Relaxed crystal structures

Nb4Hg2C3 (P-3m1), relaxed in r2SCAN+rVV10:
{"group": "P-3m1", "cell": {"a": 3.16, "c": 14.826}, "sites": [["C", "1a", 0, 0, 0], ["Nb", "2d", "1/3", "2/3", 0.0898], ["C", "2d", "2/3", "1/3", 0.1774], ["Nb", "2c", 0, 0, 0.2545], ["Hg", "2d", "1/3", "2/3", 0.4158]]}

Zr2Nb2Tl2C3 (P-3m1), relaxed in r2SCAN+rVV10:
{"group": "P-3m1", "cell": {"a": 3.285, "c": 15.306}, "sites": [["C", "1a", 0, 0, 0], ["Zr", "2d", "1/3", "2/3", 0.0858], ["C", "2d", "2/3", "1/3", 0.1838], ["Nb", "2c", 0, 0, 0.2517], ["Tl", "2d", "1/3", "2/3", 0.4122]]}

Zr2Nb2Pb2C3 (P-3m1), no spin, relaxed in r2SCAN+rVV10:
{"group": "P-3m1", "cell": {"a": 3.273, "c": 16.436}, "sites": [["C", "1a", 0, 0, 0], ["Zr", "2d", "1/3", "2/3", 0.081], ["C", "2d", "2/3", "1/3", 0.1704], ["Nb", "2c", 0, 0, 0.2369], ["Pb", "2d", "1/3", "2/3", 0.3921]]}

Zr9Pb2C8 (R-3m), relaxed in r2SCAN+rVV10:
{"group": "R-3m", "cell": {"a": 3.352, "c": 87.593}, "sites": [["Zr", "3a", 0, 0, 0], ["Zr", "6c", 0, 0, 0.3641], ["Zr", "6c", 0, 0, 0.272], ["Zr", "6c", 0, 0, 0.0918], ["Zr", "6c", 0, 0, 0.4552], ["C", "6c", 0, 0, 0.3179], ["C", "6c", 0, 0, 0.0463], ["C", "6c", 0, 0, 0.4106], ["C", "6c", 0, 0, 0.2246], ["Pb", "6c", 0, 0, 0.1507]]}

Hf9Pb2C8 (R-3m), relaxed in r2SCAN+rVV10:
{"group": "R-3m", "cell": {"a": 3.292, "c": 89.123}, "sites": [["Hf", "3a", 0, 0, 0], ["Hf", "6c", 0, 0, 0.3632], ["Hf", "6c", 0, 0, 0.2738], ["Hf", "6c", 0, 0, 0.089], ["Hf", "6c", 0, 0, 0.4516], ["C", "6c", 0, 0, 0.3184], ["C", "6c", 0, 0, 0.0448], ["C", "6c", 0, 0, 0.4082], ["C", "6c", 0, 0, 0.2281], ["Pb", "6c", 0, 0, 0.1479]]}

Hf9Pb3C7 (P3m1), no spin, relaxed in r2SCAN+rVV10:
{"group": "P3m1", "cell": {"a": 3.312, "c": 31.952}, "sites": [["Pb", "1a", 0, 0, 0], ["Hf", "1b", "1/3", "2/3", 0.0768], ["C", "1c", "2/3", "1/3", 0.1119], ["Hf", "1a", 0, 0, 0.1573], ["C", "1b", "1/3", "2/3", 0.1967], ["Hf", "1c", "2/3", "1/3", 0.2384], ["C", "1a", 0, 0, 0.2805], ["Hf", "1b", "1/3", "2/3", 0.3196], ["C", "1c", "2/3", "1/3", 0.3652], ["Hf", "1a", 0, 0, 0.4008], ["Pb", "1b", "1/3", "2/3", 0.485], ["Pb", "1c", "2/3", "1/3", 0.5977], ["Hf", "1b", "1/3", "2/3", 0.6822], ["C", "1a", 0, 0, 0.7177], ["Hf", "1c", "2/3", "1/3", 0.7629], ["C", "1b", "1/3", "2/3", 0.8028], ["Hf", "1a", 0, 0, 0.843], ["C", "1c", "2/3", "1/3", 0.8879], ["Hf", "1b", "1/3", "2/3", 0.923]]}

Hf9Pb4C6 (R-3m), relaxed in r2SCAN+rVV10:
{"group": "R-3m", "cell": {"a": 3.333, "c": 99.564}, "sites": [["Hf", "3a", 0, 0, 0], ["Hf", "6c", 0, 0, 0.3082], ["Hf", "6c", 0, 0, 0.2589], ["Hf", "6c", 0, 0, 0.0996], ["Hf", "6c", 0, 0, 0.4582], ["C", "6c", 0, 0, 0.3471], ["C", "6c", 0, 0, 0.4191], ["C", "6c", 0, 0, 0.22], ["Pb", "6c", 0, 0, 0.0498], ["Pb", "6c", 0, 0, 0.151]]}

Zr9Pb2C8 (R-3m), relaxed in r2SCAN:
{"group": "R-3m", "cell": {"a": 3.359, "c": 87.98}, "sites": [["Zr", "3a", 0, 0, 0], ["Zr", "6c", 0, 0, 0.364], ["Zr", "6c", 0, 0, 0.2721], ["Zr", "6c", 0, 0, 0.0915], ["Zr", "6c", 0, 0, 0.4549], ["C", "6c", 0, 0, 0.318], ["C", "6c", 0, 0, 0.0462], ["C", "6c", 0, 0, 0.4104], ["C", "6c", 0, 0, 0.2249], ["Pb", "6c", 0, 0, 0.1505]]}

Hf9Pb4C6 (P-3m1), relaxed in r2SCAN+rVV10:
{"group": "P-3m1", "cell": {"a": 3.331, "c": 33.361}, "sites": [["Hf", "1a", 0, 0, 0], ["C", "2d", "1/3", "2/3", 0.0411], ["Hf", "2d", "2/3", "1/3", 0.0749], ["Pb", "2c", 0, 0, 0.1485], ["Hf", "2d", "2/3", "1/3", 0.2218], ["C", "2d", "1/3", "2/3", 0.2557], ["Hf", "2c", 0, 0, 0.2971], ["C", "2d", "2/3", "1/3", 0.3381], ["Hf", "2d", "1/3", "2/3", 0.3724], ["Pb", "2c", 0, 0, 0.4499]]}
